Relaxed structures from a DFT study of Hacac adsorbed on Ir(211)

They can include metastable forms and reference structures, such as a clean host or a free molecule. Learned potentials proposed many of the starting structures, and made any amorphous part.

A slab (C5H8Ir72O2), relaxed in rev-vdW-DF2 with the first 36 atoms held:
87
Lattice="10.5678 0 0 -2.1136 10.3543 0 0 0 27.5" pbc="T T F"
Ir 9.511 0.863 6
Ir 7.397 2.589 6
Ir 5.284 4.314 6
Ir 3.17 6.04 6
Ir 1.057 7.766 6
Ir -1.057 9.492 6
Ir 3.523 0 6.788
Ir 1.409 1.726 6.788
Ir -0.705 3.451 6.788
Ir 7.75 5.177 6.788
Ir 5.636 6.903 6.788
Ir 3.523 8.629 6.788
Ir 5.988 0.863 7.575
Ir 3.875 2.589 7.575
Ir 1.761 4.314 7.575
Ir -0.352 6.04 7.575
Ir 8.102 7.766 7.575
Ir 5.988 9.492 7.575
Ir 0 0 8.363
Ir 8.454 1.726 8.363
Ir 6.341 3.451 8.363
Ir 4.227 5.177 8.363
Ir 2.114 6.903 8.363
Ir 0 8.629 8.363
Ir 2.466 0.863 9.151
Ir 0.352 2.589 9.151
Ir 8.806 4.314 9.151
Ir 6.693 6.04 9.151
Ir 4.579 7.766 9.151
Ir 2.466 9.492 9.151
Ir 7.045 0 9.938
Ir 4.932 1.726 9.938
Ir 2.818 3.451 9.938
Ir 0.705 5.177 9.938
Ir -1.409 6.903 9.938
Ir 7.045 8.629 9.938
Ir 9.495 0.844 10.718
Ir 7.38 2.565 10.72
Ir 5.271 4.295 10.719
Ir 3.155 6.024 10.715
Ir 1.037 7.747 10.713
Ir -1.072 9.473 10.718
Ir 1.393 1.705 11.455
Ir 9.845 3.427 11.451
Ir 7.733 5.15 11.456
Ir 5.619 6.884 11.451
Ir 3.502 8.609 11.454
Ir 1.389 10.333 11.456
Ir 5.965 0.891 12.297
Ir 3.879 2.597 12.291
Ir 1.77 4.314 12.263
Ir -0.326 6.027 12.283
Ir 8.111 7.771 12.252
Ir 5.985 9.508 12.254
Ir 6.348 3.461 13.148
Ir 4.232 5.182 13.111
Ir 2.12 6.912 13.135
Ir -0.001 8.619 13.145
Ir -0.001 0.006 13.155
Ir 8.445 1.729 13.151
Ir 2.448 0.811 13.761
Ir 0.31 2.569 13.763
Ir 8.8 4.304 13.779
Ir 6.68 6.037 13.769
Ir 4.574 7.75 13.774
Ir 2.457 9.471 13.779
Ir 2.756 3.405 14.535
Ir 0.638 5.156 14.532
Ir 9.082 6.84 14.502
Ir 6.987 8.559 14.501
Ir 4.893 10.263 14.501
Ir 4.902 1.666 14.554
C 3.012 4.383 16.348
H 4.615 5.818 16.264
H 2.329 6.234 16.276
O 1.951 5.356 16.511
O 4.492 1.635 16.614
C 2.524 3.031 16.641
H 5.131 4.17 16.657
C 4.336 4.91 16.821
H 1.494 2.98 17.01
C 3.391 1.975 17.142
H 4.279 5.152 17.898
H 2.111 0.513 17.98
C 2.927 1.176 18.321
H 3.742 0.553 18.705
H 2.515 1.817 19.113

A slab (C5H8Ir72O2), relaxed in rev-vdW-DF2 with the first 36 atoms held:
87
Lattice="10.5678 0 0 -2.1136 10.3543 0 0 0 27.5" pbc="T T F"
Ir 9.511 0.863 6
Ir 7.397 2.589 6
Ir 5.284 4.314 6
Ir 3.17 6.04 6
Ir 1.057 7.766 6
Ir -1.057 9.492 6
Ir 3.523 0 6.788
Ir 1.409 1.726 6.788
Ir -0.705 3.451 6.788
Ir 7.75 5.177 6.788
Ir 5.636 6.903 6.788
Ir 3.523 8.629 6.788
Ir 5.988 0.863 7.575
Ir 3.875 2.589 7.575
Ir 1.761 4.314 7.575
Ir -0.352 6.04 7.575
Ir 8.102 7.766 7.575
Ir 5.988 9.492 7.575
Ir 0 0 8.363
Ir 8.454 1.726 8.363
Ir 6.341 3.451 8.363
Ir 4.227 5.177 8.363
Ir 2.114 6.903 8.363
Ir 0 8.629 8.363
Ir 2.466 0.863 9.151
Ir 0.352 2.589 9.151
Ir 8.806 4.314 9.151
Ir 6.693 6.04 9.151
Ir 4.579 7.766 9.151
Ir 2.466 9.492 9.151
Ir 7.045 0 9.938
Ir 4.932 1.726 9.938
Ir 2.818 3.451 9.938
Ir 0.705 5.177 9.938
Ir -1.409 6.903 9.938
Ir 7.045 8.629 9.938
Ir 9.496 0.845 10.716
Ir 7.383 2.572 10.718
Ir 5.268 4.296 10.716
Ir 3.156 6.018 10.716
Ir 1.04 7.744 10.716
Ir -1.076 9.473 10.716
Ir 1.387 1.704 11.454
Ir 9.848 3.431 11.453
Ir 7.73 5.155 11.461
Ir 5.622 6.879 11.452
Ir 3.503 8.602 11.451
Ir 1.389 10.332 11.451
Ir 5.996 0.873 12.249
Ir 3.87 2.603 12.261
Ir 1.748 4.336 12.278
Ir -0.358 6.047 12.298
Ir 8.13 7.753 12.296
Ir 6.002 9.493 12.255
Ir 4.222 5.182 13.141
Ir 2.118 6.91 13.125
Ir 0.012 8.638 13.113
Ir -2.11 10.351 13.147
Ir 8.455 1.726 13.15
Ir 6.343 3.454 13.154
Ir 2.46 0.841 13.77
Ir 0.34 2.555 13.773
Ir 8.79 4.279 13.767
Ir 6.651 6.028 13.773
Ir 4.56 7.754 13.774
Ir 2.46 9.485 13.769
Ir 4.874 1.649 14.499
Ir 2.784 3.357 14.493
Ir 6.948 8.581 14.495
Ir 4.872 10.284 14.5
Ir 0.694 5.105 14.576
Ir 9.124 6.882 14.557
H 0.764 8.946 16.398
C 0.733 6.167 16.463
C -0.395 7.128 16.453
H 1.732 6.601 16.576
O 8.933 6.63 16.616
H -0.99 9.186 16.661
C 0.562 4.791 16.853
C -0.131 8.541 16.891
H 2.668 4.318 17.009
H 9.249 5.015 17.034
H 1.551 2.918 17.208
O -0.64 4.308 17.241
C 1.699 3.987 17.416
H 0.039 8.548 17.983
H 1.721 4.115 18.513

A slab (C5H8Ir72O2), relaxed in rev-vdW-DF2 with the first 36 atoms held:
87
Lattice="10.5678 0 0 -2.1136 10.3543 0 0 0 27.5" pbc="T T F"
Ir 9.511 0.863 6
Ir 7.397 2.589 6
Ir 5.284 4.314 6
Ir 3.17 6.04 6
Ir 1.057 7.766 6
Ir -1.057 9.492 6
Ir 3.523 0 6.788
Ir 1.409 1.726 6.788
Ir -0.705 3.451 6.788
Ir 7.75 5.177 6.788
Ir 5.636 6.903 6.788
Ir 3.523 8.629 6.788
Ir 5.988 0.863 7.575
Ir 3.875 2.589 7.575
Ir 1.761 4.314 7.575
Ir -0.352 6.04 7.575
Ir 8.102 7.766 7.575
Ir 5.988 9.492 7.575
Ir 0 0 8.363
Ir 8.454 1.726 8.363
Ir 6.341 3.451 8.363
Ir 4.227 5.177 8.363
Ir 2.114 6.903 8.363
Ir 0 8.629 8.363
Ir 2.466 0.863 9.151
Ir 0.352 2.589 9.151
Ir 8.806 4.314 9.151
Ir 6.693 6.04 9.151
Ir 4.579 7.766 9.151
Ir 2.466 9.492 9.151
Ir 7.045 0 9.938
Ir 4.932 1.726 9.938
Ir 2.818 3.451 9.938
Ir 0.705 5.177 9.938
Ir -1.409 6.903 9.938
Ir 7.045 8.629 9.938
Ir 9.495 0.839 10.717
Ir 7.381 2.569 10.718
Ir 5.266 4.295 10.717
Ir 3.154 6.023 10.713
Ir 1.042 7.751 10.718
Ir -1.073 9.474 10.718
Ir 1.393 1.703 11.453
Ir 9.842 3.423 11.456
Ir 7.731 5.154 11.451
Ir 5.617 6.881 11.45
Ir 3.502 8.61 11.458
Ir 1.392 10.335 11.456
Ir -0.347 6.05 12.249
Ir 5.992 0.87 12.302
Ir 3.897 2.575 12.286
Ir 1.772 4.317 12.254
Ir 8.102 7.776 12.253
Ir 5.975 9.514 12.287
Ir 10.56 0.003 13.143
Ir 8.454 1.726 13.136
Ir 6.344 3.456 13.117
Ir 4.228 5.184 13.137
Ir 2.113 6.897 13.145
Ir -0.002 8.631 13.157
Ir 2.429 0.85 13.777
Ir 0.335 2.574 13.775
Ir 8.793 4.31 13.775
Ir 6.688 6.017 13.772
Ir 4.574 7.74 13.768
Ir 2.438 9.461 13.766
Ir 2.723 3.4 14.496
Ir 0.641 5.102 14.497
Ir 9.098 6.831 14.502
Ir 7.011 8.531 14.496
Ir 4.883 1.717 14.581
Ir 4.907 10.263 14.553
H 7.498 3.075 15.948
H 5.606 4.689 16.214
C 5.687 2.538 16.398
O 7.058 2.404 16.521
O 4.448 9.968 16.554
C 4.906 1.346 16.726
H 4.07 3.955 16.736
C 5.168 3.888 16.831
C 5.525 0.092 17.104
H 3.94 1.533 17.202
H 1.841 9.2 17.783
H 5.453 4.059 17.884
C 2.778 9.627 18.185
H 3.439 8.804 18.479
H 2.508 10.241 19.056

A slab (C5H8Ir72O2), relaxed in rev-vdW-DF2 with the first 36 atoms held:
87
Lattice="10.5678 0 0 -2.1136 10.3543 0 0 0 27.5" pbc="T T F"
Ir 9.511 0.863 6
Ir 7.397 2.589 6
Ir 5.284 4.314 6
Ir 3.17 6.04 6
Ir 1.057 7.766 6
Ir -1.057 9.492 6
Ir 3.523 0 6.788
Ir 1.409 1.726 6.788
Ir -0.705 3.451 6.788
Ir 7.75 5.177 6.788
Ir 5.636 6.903 6.788
Ir 3.523 8.629 6.788
Ir 5.988 0.863 7.575
Ir 3.875 2.589 7.575
Ir 1.761 4.314 7.575
Ir -0.352 6.04 7.575
Ir 8.102 7.766 7.575
Ir 5.988 9.492 7.575
Ir 0 0 8.363
Ir 8.454 1.726 8.363
Ir 6.341 3.451 8.363
Ir 4.227 5.177 8.363
Ir 2.114 6.903 8.363
Ir 0 8.629 8.363
Ir 2.466 0.863 9.151
Ir 0.352 2.589 9.151
Ir 8.806 4.314 9.151
Ir 6.693 6.04 9.151
Ir 4.579 7.766 9.151
Ir 2.466 9.492 9.151
Ir 7.045 0 9.938
Ir 4.932 1.726 9.938
Ir 2.818 3.451 9.938
Ir 0.705 5.177 9.938
Ir -1.409 6.903 9.938
Ir 7.045 8.629 9.938
Ir 9.493 0.843 10.716
Ir 7.383 2.569 10.714
Ir 5.269 4.297 10.719
Ir 3.156 6.022 10.715
Ir 1.041 7.744 10.716
Ir -1.074 9.471 10.722
Ir 1.389 1.704 11.452
Ir 9.845 3.43 11.451
Ir 7.729 5.155 11.457
Ir 5.621 6.882 11.458
Ir 3.507 8.605 11.453
Ir 1.392 10.331 11.452
Ir 6.003 0.863 12.258
Ir 3.882 2.595 12.251
Ir 1.761 4.326 12.252
Ir -0.376 6.063 12.288
Ir 8.117 7.765 12.31
Ir 6.012 9.481 12.278
Ir 0.004 0.007 13.123
Ir 8.461 1.73 13.139
Ir 4.224 5.178 13.149
Ir 2.118 6.91 13.144
Ir 0.011 8.643 13.119
Ir 6.342 3.445 13.151
Ir 2.462 0.859 13.774
Ir 0.346 2.569 13.773
Ir 8.8 4.285 13.769
Ir 6.659 5.999 13.762
Ir 4.555 7.752 13.773
Ir 2.449 9.483 13.773
Ir 4.872 1.654 14.5
Ir 2.758 3.38 14.498
Ir 0.673 5.08 14.492
Ir 4.853 10.306 14.494
Ir 9.146 6.826 14.582
Ir 6.972 8.61 14.578
O -0.979 7.374 16.526
C 8.323 6.936 16.619
C 7.236 7.942 16.622
H -1.181 9.093 16.581
H 8.723 0.96 16.718
C 7.498 9.361 16.652
O -1.81 9.853 16.729
H 7.123 5.174 16.955
H 6.272 7.603 17.013
H 8.888 4.915 17.096
H 5.465 9.972 17.088
C 6.498 10.335 17.207
C 8.069 5.618 17.298
H 8.808 0.119 18.286
H 8.001 5.783 18.388

A slab (C5H8Ir72O2), relaxed in rev-vdW-DF2 with the first 36 atoms held:
87
Lattice="10.5678 0 0 -2.1136 10.3543 0 0 0 27.5" pbc="T T F"
Ir 9.511 0.863 6
Ir 7.397 2.589 6
Ir 5.284 4.314 6
Ir 3.17 6.04 6
Ir 1.057 7.766 6
Ir -1.057 9.492 6
Ir 3.523 0 6.788
Ir 1.409 1.726 6.788
Ir -0.705 3.451 6.788
Ir 7.75 5.177 6.788
Ir 5.636 6.903 6.788
Ir 3.523 8.629 6.788
Ir 5.988 0.863 7.575
Ir 3.875 2.589 7.575
Ir 1.761 4.314 7.575
Ir -0.352 6.04 7.575
Ir 8.102 7.766 7.575
Ir 5.988 9.492 7.575
Ir 0 0 8.363
Ir 8.454 1.726 8.363
Ir 6.341 3.451 8.363
Ir 4.227 5.177 8.363
Ir 2.114 6.903 8.363
Ir 0 8.629 8.363
Ir 2.466 0.863 9.151
Ir 0.352 2.589 9.151
Ir 8.806 4.314 9.151
Ir 6.693 6.04 9.151
Ir 4.579 7.766 9.151
Ir 2.466 9.492 9.151
Ir 7.045 0 9.938
Ir 4.932 1.726 9.938
Ir 2.818 3.451 9.938
Ir 0.705 5.177 9.938
Ir -1.409 6.903 9.938
Ir 7.045 8.629 9.938
Ir 9.495 0.843 10.72
Ir 7.381 2.569 10.717
Ir 5.268 4.289 10.716
Ir 3.155 6.022 10.714
Ir 1.04 7.752 10.716
Ir -1.076 9.472 10.719
Ir 1.389 1.704 11.454
Ir 9.846 3.428 11.453
Ir 7.731 5.155 11.454
Ir 5.618 6.877 11.457
Ir 3.507 8.612 11.451
Ir 1.387 10.336 11.456
Ir 5.989 0.877 12.254
Ir 3.852 2.618 12.298
Ir 1.76 4.319 12.278
Ir -0.34 6.037 12.261
Ir 8.133 7.754 12.3
Ir 6.004 9.495 12.254
Ir 6.334 3.452 13.147
Ir 4.235 5.184 13.116
Ir 2.122 6.915 13.104
Ir 0.009 8.641 13.146
Ir 8.459 1.729 13.155
Ir -2.112 10.352 13.15
Ir 2.457 0.847 13.781
Ir 0.341 2.565 13.766
Ir 8.765 4.292 13.758
Ir 6.672 6.029 13.78
Ir 4.563 7.764 13.776
Ir 2.464 9.475 13.774
Ir 4.891 1.632 14.501
Ir 0.658 5.163 14.544
Ir 9.082 6.86 14.53
Ir 6.964 8.565 14.507
Ir 4.875 10.289 14.503
Ir 2.771 3.382 14.56
O 3.014 4.151 16.493
C 0.063 5.155 16.537
C 1.328 5.886 16.452
H 4.074 6.862 16.458
H 1.252 6.971 16.575
O -1.035 6.098 16.717
C 2.642 5.346 16.752
H 9.533 3.35 16.943
H 8.717 5.573 16.854
H 0.717 3.219 17.188
C -0.145 3.886 17.311
C 3.67 6.271 17.311
H 4.502 5.703 17.744
H 3.25 6.985 18.032
H -0.275 4.11 18.385
